Relaxed structures: Mo3Rh5

One point defect at a time was put into Mo3Rh5: Mo vacancy (site 2 of 3); Mo vacancy (site 3 of 3); Rh vacancy (site 1 of 3). The perfect cell has 32 atoms. Its lattice was held, and the atoms relaxed.

A neutral Mo vacancy (site 2 of 3) in Mo3Rh5 (Amm2), 32-atom cell, relaxed in r2SCAN:
{"group": "Cmm2", "cell": {"a": 8.743, "b": 10.905, "c": 9.56}, "sites": [["Mo", "2a", 0, 0, 0.9987], ["Mo", "2b", 0, 0.5, 0.0014], ["Mo", "2b", 0, 0.5, 0.4977], ["Mo", "4c", 0.25, 0.25, 0.166], ["Mo", "4d", 0.2499, 0.5, 0.6588], ["Mo", "4e", 0, 0.2473, 0.9954], ["Mo", "4e", 0, 0.2475, 0.4965], ["Rh", "4c", 0.25, 0.25, 0.6625], ["Rh", "4d", 0.247, 0, 0.1654], ["Rh", "4e", 0, 0.1233, 0.2479], ["Rh", "4e", 0, 0.126, 0.7425], ["Rh", "4e", 0, 0.3755, 0.7435], ["Rh", "4e", 0, 0.3767, 0.2451], ["Rh", "8f", 0.2481, 0.1249, 0.4164], ["Rh", "8f", 0.2495, 0.3768, 0.9132]]}

A neutral Mo vacancy (site 2 of 3) in Mo3Rh5 (Amm2), 32-atom cell, relaxed in PBEsol:
{"group": "Cmm2", "cell": {"a": 8.704, "b": 10.855, "c": 9.498}, "sites": [["Mo", "2a", 0, 0, 0.9983], ["Mo", "2b", 0, 0.5, 0.0007], ["Mo", "2b", 0, 0.5, 0.4972], ["Mo", "4c", 0.25, 0.25, 0.1665], ["Mo", "4d", 0.2492, 0, 0.659], ["Mo", "4e", 0, 0.2474, 0.4965], ["Mo", "4e", 0, 0.2475, 0.9951], ["Rh", "4c", 0.25, 0.25, 0.6628], ["Rh", "4d", 0.2471, 0, 0.1655], ["Rh", "4e", 0, 0.1233, 0.2477], ["Rh", "4e", 0, 0.1259, 0.7429], ["Rh", "4e", 0, 0.3757, 0.7435], ["Rh", "4e", 0, 0.3764, 0.2451], ["Rh", "8f", 0.2485, 0.1247, 0.4161], ["Rh", "8f", 0.2495, 0.3764, 0.9134]]}

A neutral Mo vacancy (site 2 of 3) in Mo3Rh5 (Amm2), 32-atom cell, relaxed in r2SCAN+rVV10:
{"group": "Cmm2", "cell": {"a": 8.721, "b": 10.873, "c": 9.532}, "sites": [["Mo", "2a", 0, 0, 0.9986], ["Mo", "2b", 0, 0.5, 0.0012], ["Mo", "2b", 0, 0.5, 0.4976], ["Mo", "4c", 0.25, 0.25, 0.1661], ["Mo", "4d", 0.2497, 0, 0.6587], ["Mo", "4e", 0, 0.2472, 0.4965], ["Mo", "4e", 0, 0.2473, 0.9953], ["Rh", "4c", 0.25, 0.25, 0.6627], ["Rh", "4d", 0.2471, 0, 0.1654], ["Rh", "4e", 0, 0.1231, 0.2481], ["Rh", "4e", 0, 0.1259, 0.7425], ["Rh", "4e", 0, 0.3755, 0.7435], ["Rh", "4e", 0, 0.3767, 0.2454], ["Rh", "8f", 0.2479, 0.1247, 0.4163], ["Rh", "8f", 0.2495, 0.3767, 0.9131]]}

A neutral Mo vacancy (site 3 of 3) in Mo3Rh5 (Amm2), 32-atom cell, relaxed in r2SCAN:
{"group": "Cmm2", "cell": {"a": 8.743, "b": 10.905, "c": 9.56}, "sites": [["Mo", "2a", 0, 0, 0.6649], ["Mo", "4c", 0.25, 0.25, 0.499], ["Mo", "4c", 0.25, 0.25, 0.9952], ["Mo", "4d", 0.2425, 0.5, 0.5062], ["Mo", "4d", 0.249, 0.5, 0.9977], ["Mo", "4e", 0, 0.252, 0.1654], ["Rh", "2a", 0, 0, 0.1623], ["Rh", "2b", 0, 0.5, 0.1641], ["Rh", "4e", 0, 0.1233, 0.913], ["Rh", "4e", 0, 0.1234, 0.4152], ["Rh", "4e", 0, 0.2505, 0.6634], ["Rh", "4e", 0, 0.3735, 0.4113], ["Rh", "4e", 0, 0.3761, 0.9114], ["Rh", "8f", 0.2487, 0.1229, 0.245], ["Rh", "8f", 0.249, 0.1251, 0.7414]]}

A neutral Mo vacancy (site 3 of 3) in Mo3Rh5 (Amm2), 32-atom cell, relaxed in PBEsol:
{"group": "Cmm2", "cell": {"a": 8.704, "b": 10.855, "c": 9.498}, "sites": [["Mo", "2a", 0, 0, 0.665], ["Mo", "4c", 0.25, 0.25, 0.4987], ["Mo", "4c", 0.25, 0.25, 0.9946], ["Mo", "4d", 0.2424, 0.5, 0.5056], ["Mo", "4d", 0.2492, 0.5, 0.9973], ["Mo", "4e", 0, 0.2519, 0.1657], ["Rh", "2a", 0, 0, 0.1627], ["Rh", "2b", 0, 0.5, 0.1641], ["Rh", "4e", 0, 0.1233, 0.4152], ["Rh", "4e", 0, 0.1238, 0.9131], ["Rh", "4e", 0, 0.2506, 0.6636], ["Rh", "4e", 0, 0.3735, 0.4114], ["Rh", "4e", 0, 0.376, 0.9118], ["Rh", "8f", 0.2488, 0.1232, 0.2448], ["Rh", "8f", 0.2489, 0.1252, 0.7418]]}

A neutral Mo vacancy (site 3 of 3) in Mo3Rh5 (Amm2), 32-atom cell, relaxed in r2SCAN+rVV10:
{"group": "Cmm2", "cell": {"a": 8.721, "b": 10.873, "c": 9.532}, "sites": [["Mo", "2a", 0, 0, 0.6649], ["Mo", "4c", 0.25, 0.25, 0.4987], ["Mo", "4c", 0.25, 0.25, 0.995], ["Mo", "4d", 0.2421, 0.5, 0.5063], ["Mo", "4d", 0.249, 0.5, 0.9976], ["Mo", "4e", 0, 0.2519, 0.1654], ["Rh", "2a", 0, 0, 0.1624], ["Rh", "2b", 0, 0.5, 0.1641], ["Rh", "4e", 0, 0.1234, 0.4152], ["Rh", "4e", 0, 0.1234, 0.9129], ["Rh", "4e", 0, 0.2507, 0.6635], ["Rh", "4e", 0, 0.3736, 0.4114], ["Rh", "4e", 0, 0.3762, 0.9111], ["Rh", "8f", 0.2487, 0.1229, 0.2451], ["Rh", "8f", 0.2492, 0.1251, 0.7415]]}

A neutral Rh vacancy (site 1 of 3) in Mo3Rh5 (Amm2), 32-atom cell, relaxed in r2SCAN:
{"group": "Cmm2", "cell": {"a": 8.743, "b": 10.905, "c": 9.56}, "sites": [["Mo", "2a", 0, 0, 0.6653], ["Mo", "2b", 0, 0.5, 0.6674], ["Mo", "4c", 0.25, 0.25, 0.4988], ["Mo", "4c", 0.25, 0.25, 0.9938], ["Mo", "4d", 0.245, 0.5, 0.0049], ["Mo", "4d", 0.2483, 0.5, 0.4932], ["Mo", "4e", 0, 0.2536, 0.1667], ["Rh", "2a", 0, 0, 0.1641], ["Rh", "4e", 0, 0.1226, 0.9142], ["Rh", "4e", 0, 0.1258, 0.414], ["Rh", "4e", 0, 0.2505, 0.664], ["Rh", "4e", 0, 0.3734, 0.4147], ["Rh", "4e", 0, 0.3754, 0.912], ["Rh", "8f", 0.249, 0.377, 0.2423], ["Rh", "8f", 0.2494, 0.1255, 0.7437]]}

A neutral Rh vacancy (site 1 of 3) in Mo3Rh5 (Amm2), 32-atom cell, relaxed in PBEsol:
{"group": "Cmm2", "cell": {"a": 8.704, "b": 10.855, "c": 9.498}, "sites": [["Mo", "2a", 0, 0, 0.6655], ["Mo", "2b", 0, 0.5, 0.6674], ["Mo", "4c", 0.25, 0.25, 0.4981], ["Mo", "4c", 0.25, 0.25, 0.9937], ["Mo", "4d", 0.2449, 0.5, 0.0044], ["Mo", "4d", 0.2485, 0.5, 0.4929], ["Mo", "4e", 0, 0.2538, 0.1667], ["Rh", "2a", 0, 0, 0.1643], ["Rh", "4e", 0, 0.1228, 0.9144], ["Rh", "4e", 0, 0.1257, 0.4143], ["Rh", "4e", 0, 0.2506, 0.664], ["Rh", "4e", 0, 0.3738, 0.4148], ["Rh", "4e", 0, 0.3752, 0.912], ["Rh", "8f", 0.2494, 0.1254, 0.7438], ["Rh", "8f", 0.2495, 0.3768, 0.2427]]}

A neutral Rh vacancy (site 1 of 3) in Mo3Rh5 (Amm2), 32-atom cell, relaxed in r2SCAN+rVV10:
{"group": "Cmm2", "cell": {"a": 8.721, "b": 10.873, "c": 9.532}, "sites": [["Mo", "2a", 0, 0, 0.6654], ["Mo", "2b", 0, 0.5, 0.6674], ["Mo", "4c", 0.25, 0.25, 0.4986], ["Mo", "4c", 0.25, 0.25, 0.9937], ["Mo", "4d", 0.2448, 0.5, 0.0049], ["Mo", "4d", 0.2484, 0.5, 0.4932], ["Mo", "4e", 0, 0.2539, 0.1667], ["Rh", "2a", 0, 0, 0.1641], ["Rh", "4e", 0, 0.1226, 0.9142], ["Rh", "4e", 0, 0.1258, 0.4139], ["Rh", "4e", 0, 0.2505, 0.664], ["Rh", "4e", 0, 0.3735, 0.4146], ["Rh", "4e", 0, 0.3754, 0.912], ["Rh", "8f", 0.2489, 0.3771, 0.2424], ["Rh", "8f", 0.2494, 0.1256, 0.7438]]}
